Relaxed crystal structures

TiTaSe (P4/nmm), relaxed in r2SCAN+rVV10:
{"group": "P4/nmm", "origin": 2, "cell": {"a": 3.352, "c": 9.88}, "sites": [["Ti", "2c", 0.25, 0.25, 0.2489], ["Ta", "2c", 0.25, 0.25, 0.923], ["Se", "2c", 0.25, 0.25, 0.6454]]}

HfTaSe (P4/nmm), relaxed in r2SCAN+rVV10:
{"group": "P4/nmm", "origin": 2, "cell": {"a": 3.485, "c": 9.818}, "sites": [["Hf", "2c", 0.25, 0.25, 0.2519], ["Ta", "2c", 0.25, 0.25, 0.9269], ["Se", "2c", 0.25, 0.25, 0.6375]]}

HfTaSe (P4/nmm), relaxed in rVV10:
{"group": "P4/nmm", "origin": 2, "cell": {"a": 3.527, "c": 10.037}, "sites": [["Hf", "2c", 0.25, 0.25, 0.2479], ["Ta", "2c", 0.25, 0.25, 0.9274], ["Se", "2c", 0.25, 0.25, 0.6372]]}

TiTaSe (P4/nmm), no spin, relaxed in r2SCAN+rVV10:
{"group": "P4/nmm", "origin": 2, "cell": {"a": 3.358, "c": 9.913}, "sites": [["Ta", "2c", 0.25, 0.25, 0.2334], ["Ti", "2c", 0.25, 0.25, 0.9264], ["Se", "2c", 0.25, 0.25, 0.6456]]}
